Relaxed surfaces of Sc2GeSe4 (Fd-3m)

Miller indices refer to the conventional cell with roughly a = 11.4 Å. A slab's termination, or an adsorbate's site, needn't be the most stable one. Unless it was free, the lattice is the bulk crystal's, which may come from another functional.

A (100) slab (8 Ge, 16 Sc and 32 Se atoms), relaxed in r2SCAN with the first 26 atoms held:
56
Lattice="7.9941 0 0 0 15.9882 0 0 0 26.2053" pbc="T T F"
Se 3.997 0.162 11.575
Se 3.997 3.835 11.575
Se 3.997 8.156 11.575
Se 3.997 11.829 11.575
Sc 1.999 1.999 11.69
Sc 5.996 1.999 11.69
Sc 1.999 9.993 11.69
Sc 5.996 9.993 11.69
Se 0 0.162 11.804
Se 0 3.835 11.804
Se 0 8.156 11.804
Se 0 11.829 11.804
Ge 3.997 5.996 13.103
Ge 3.997 13.99 13.103
Se 1.837 1.999 14.401
Se 6.157 1.999 14.401
Se 1.837 9.993 14.401
Se 6.157 9.993 14.401
Sc 0 0 14.516
Sc 0 3.997 14.516
Sc 0 7.994 14.516
Sc 0 11.991 14.516
Se 1.837 5.996 14.63
Se 6.157 5.996 14.63
Se 1.837 13.99 14.63
Se 6.157 13.99 14.63
Se 2.817 13.934 8.246
Se 5.664 5.882 8.386
Se 2.133 5.832 8.518
Se 5.822 9.854 8.906
Se 6.347 14.229 8.923
Sc 4.156 0.111 9
Se 2.198 1.894 8.964
Se 5.928 2.055 8.98
Sc 3.978 3.832 8.995
Sc 3.906 7.708 9.025
Se 2.051 9.826 8.966
Ge 0.02 8.465 9.1
Sc 4.609 12.404 9.081
Ge 7.884 5.822 9.84
Ge 0.456 14.057 10.243
Ge 3.997 1.99 16.037
Ge 4.137 9.992 16.714
Ge 1.523 9.994 17.005
Sc 5.875 5.872 17.2
Sc 2.089 5.951 17.204
Se 0.163 7.966 17.246
Sc 2.094 14.032 17.204
Sc 5.888 14.106 17.199
Se 0.013 4.337 17.318
Se 0.173 12.019 17.268
Se 0.021 15.648 17.318
Se 3.988 4.158 17.57
Se 3.998 15.818 17.579
Se 4.093 12.29 17.947
Se 4.084 7.686 17.955

A (111) slab (8 Ge, 16 Sc and 32 Se atoms), relaxed in r2SCAN:
56
Lattice="7.9941 0 0 0 13.8462 0 0 0 27.9543" pbc="T T F"
Ge 1.999 10.236 8.075
Ge 5.996 3.665 8.184
Sc 1.999 1.326 8.302
Se 0.027 9.179 9.066
Se 3.97 9.179 9.066
Se 5.996 5.774 9.246
Se 5.996 12.795 9.184
Se 1.999 12.86 9.175
Se 1.999 5.73 9.299
Se 0.024 2.395 9.4
Se 3.973 2.395 9.4
Sc 5.996 10.396 10.402
Sc 0.064 6.989 10.622
Sc 3.933 6.989 10.622
Sc 4.129 13.74 10.802
Sc 7.862 13.74 10.802
Sc 1.999 3.729 10.989
Se 5.996 8.157 11.915
Se 1.999 1.147 12.178
Se 4.16 11.495 12.174
Se 7.831 11.495 12.174
Se 1.999 8.033 12.308
Se 5.996 0.891 12.377
Se 0.126 4.895 12.441
Se 3.871 4.895 12.441
Ge 5.996 3.512 13.208
Ge 1.999 10.42 13.268
Sc 5.996 12.478 13.887
Sc 1.999 5.983 14.067
Ge 1.999 1.103 14.746
Ge 5.996 8.041 14.686
Se 4.123 13.567 15.513
Se 7.868 13.567 15.513
Se 1.999 3.724 15.577
Se 5.996 10.428 15.646
Se 5.996 3.468 15.776
Se 0.163 6.966 15.781
Se 3.834 6.966 15.781
Se 1.999 10.304 16.039
Sc 5.996 0.886 16.965
Sc 0.132 4.722 17.152
Sc 3.865 4.722 17.152
Sc 4.062 11.472 17.332
Sc 7.93 11.472 17.332
Sc 1.999 8.065 17.553
Se 4.021 2.22 18.554
Se 7.97 2.22 18.554
Se 1.999 12.687 18.708
Se 5.996 12.731 18.655
Se 5.996 5.602 18.779
Se 1.999 5.667 18.77
Se 4.024 9.283 18.889
Se 7.967 9.283 18.889
Sc 5.996 3.289 19.653
Ge 1.999 0.95 19.77
Ge 5.996 8.226 19.879

A (100) slab (4 Ge, 8 Sc and 16 Se atoms), relaxed in r2SCAN with the first 14 atoms held:
28
Lattice="7.9941 0 0 0 7.9941 0 0 0 24.9066" pbc="T T F"
Se 1.999 2.16 10.276
Se 1.999 5.834 10.276
Sc 0 3.997 10.391
Sc 3.997 3.997 10.391
Se 5.996 2.16 10.505
Se 5.996 5.834 10.505
Ge 1.999 0 11.804
Se 4.159 3.997 13.103
Se 7.832 3.997 13.103
Sc 5.996 1.999 13.217
Sc 5.996 5.996 13.217
Se 4.159 0 13.331
Se 7.832 0 13.331
Ge 1.999 3.997 14.63
Se 0.23 0 7.401
Se 3.767 0 7.401
Sc 1.999 2.06 7.712
Se 0.159 3.997 7.718
Se 3.838 3.997 7.718
Sc 1.999 5.934 7.712
Ge 5.996 0 8.729
Sc 0.167 0 15.875
Sc 3.83 0 15.875
Se 5.996 1.883 16.017
Se 5.996 6.111 16.017
Se 1.999 1.807 16.279
Se 1.999 6.187 16.279
Ge 5.996 3.997 17.368

A (311) slab (8 Ge, 16 Sc and 32 Se atoms), relaxed in r2SCAN with the first 22 atoms held:
56
Lattice="7.9941 0 0 -3.997 13.2567 0 0 0 28.5348" pbc="T T F"
Sc 0 6.026 11.814
Sc 3.997 6.026 11.814
Sc 1.999 12.654 11.814
Ge -1.999 10.244 12.24
Se 1.999 7.736 12.494
Se -1.999 7.638 12.701
Se -0.162 1.156 12.77
Se 4.159 1.156 12.77
Sc 5.996 3.013 13.519
Se -0.162 4.869 14.267
Se 4.159 4.869 14.267
Se 1.999 11.644 14.336
Se -1.999 11.547 14.543
Ge 1.999 9.039 14.797
Sc 0 0 15.223
Sc 3.997 0 15.223
Sc -1.999 6.628 15.223
Ge 1.999 4.218 15.649
Se 5.996 1.71 15.903
Se 1.999 1.613 16.11
Se -0.162 8.387 16.179
Se 4.159 8.387 16.179
Se 0.174 3.631 7.698
Ge -2.063 7.792 7.741
Se 2.033 10.335 7.732
Se -1.991 10.229 7.802
Ge 6.027 3.152 8.71
Sc 0.059 11.837 8.685
Sc 4.012 11.85 8.691
Sc 1.64 5.4 8.771
Se 2.051 0.296 8.946
Se 3.804 7.049 9.196
Se 6.066 0.425 9.259
Se -0.025 7.287 9.365
Sc 2.028 8.99 10.033
Se 1.994 4.355 11.05
Se 0.257 10.793 11.015
Se 3.771 10.784 11.022
Se 6.036 4.278 11.068
Ge 1.993 1.605 11.231
Sc -2.053 10.2 17.053
Se -0.073 11.996 17.663
Se 4.149 12.119 17.735
Se 1.933 5.596 17.821
Se 6.008 5.613 17.758
Ge 6.426 2.96 18.245
Sc 2.167 0.667 18.518
Sc -0.076 7.423 18.524
Sc 4.018 7.25 18.822
Ge 1.994 11.434 19.214
Se 1.958 8.994 19.302
Se 4.337 2.094 19.367
Se -1.981 8.967 19.39
Sc 2.648 4.002 19.797
Se 0.713 2.244 19.934
Se 3.642 5.947 20.99

A (310) slab (12 Ge, 24 Sc and 48 Se atoms), relaxed in r2SCAN with the first 34 atoms held:
84
Lattice="11.3053 0 0 0 17.8753 0 0 0 27.1233" pbc="T T F"
Se 2.941 5.507 11.702
Se 2.712 14.445 11.702
Se 8.365 5.218 11.846
Sc 5.653 5.363 11.774
Se 8.593 14.156 11.846
Sc 0 14.3 11.774
Se 5.538 7.972 12.523
Se 0.114 16.909 12.523
Ge 1.413 3.575 12.668
Sc 2.826 8.044 12.668
Ge 4.24 12.513 12.668
Sc 2.826 16.982 12.668
Se 0.114 8.116 12.813
Se 5.538 17.054 12.813
Se 8.365 1.932 13.489
Se 8.593 10.87 13.489
Se 2.941 1.643 13.634
Sc 5.653 1.788 13.562
Se 2.712 10.58 13.634
Sc 0 10.725 13.562
Se 5.767 4.396 14.311
Se 11.191 13.334 14.311
Ge 9.892 0 14.455
Sc 8.479 4.469 14.455
Ge 7.066 8.938 14.455
Sc 8.479 13.406 14.455
Se 11.191 4.541 14.6
Se 5.767 13.479 14.6
Sc 0 7.15 15.349
Se 2.712 7.295 15.277
Sc 5.653 16.088 15.349
Se 2.941 16.233 15.277
Se 8.593 7.005 15.422
Se 8.365 15.943 15.422
Se 5.654 10 7.626
Se 2.884 12.648 8.334
Se 8.236 12.616 8.438
Sc 5.583 12.286 8.636
Ge 1.322 10.85 8.883
Se 5.453 15.158 9.024
Se 5.612 6.274 9.168
Sc 2.73 15.145 9.295
Se 0.06 15.37 9.259
Sc 3.187 6.574 9.444
Ge 8.189 14.905 9.375
Se 8.722 0.394 9.673
Sc 5.872 8.903 9.894
Se 2.873 17.736 10.039
Se 8.567 8.932 10.145
Se 2.908 8.987 10.085
Sc 11.204 0.048 10.167
Ge 5.498 17.521 10.207
Se 11.267 2.67 10.776
Ge 10.003 7.08 10.83
Sc 8.605 11.586 10.872
Sc 8.545 2.581 11.005
Se 5.837 2.721 11.037
Se 5.884 11.376 11.038
Se 0.051 11.701 10.977
Se 5.704 0.812 16.146
Se 0.232 1.137 16.085
Se 0.184 9.792 16.086
Sc 2.892 9.932 16.118
Sc 2.953 0.927 16.251
Ge 4.35 5.433 16.293
Se 5.614 9.843 16.347
Ge 11.151 12.867 16.916
Se 8.56 3.525 17.039
Se 2.914 3.581 16.978
Sc 5.551 12.465 16.956
Se 8.526 12.652 17.084
Sc 0.22 3.61 17.229
Se 3.07 12.119 17.45
Sc 8.84 5.939 17.679
Ge 2.536 15.483 17.748
Sc 8.382 15.243 17.829
Se 5.713 15.018 17.864
Se 11.264 6.238 17.955
Se 11.106 15.23 18.099
Ge 6.974 1.662 18.241
Sc 11.236 0.227 18.487
Se 2.583 17.772 18.685
Se 8.537 17.741 18.79
Se 0.001 2.513 19.497
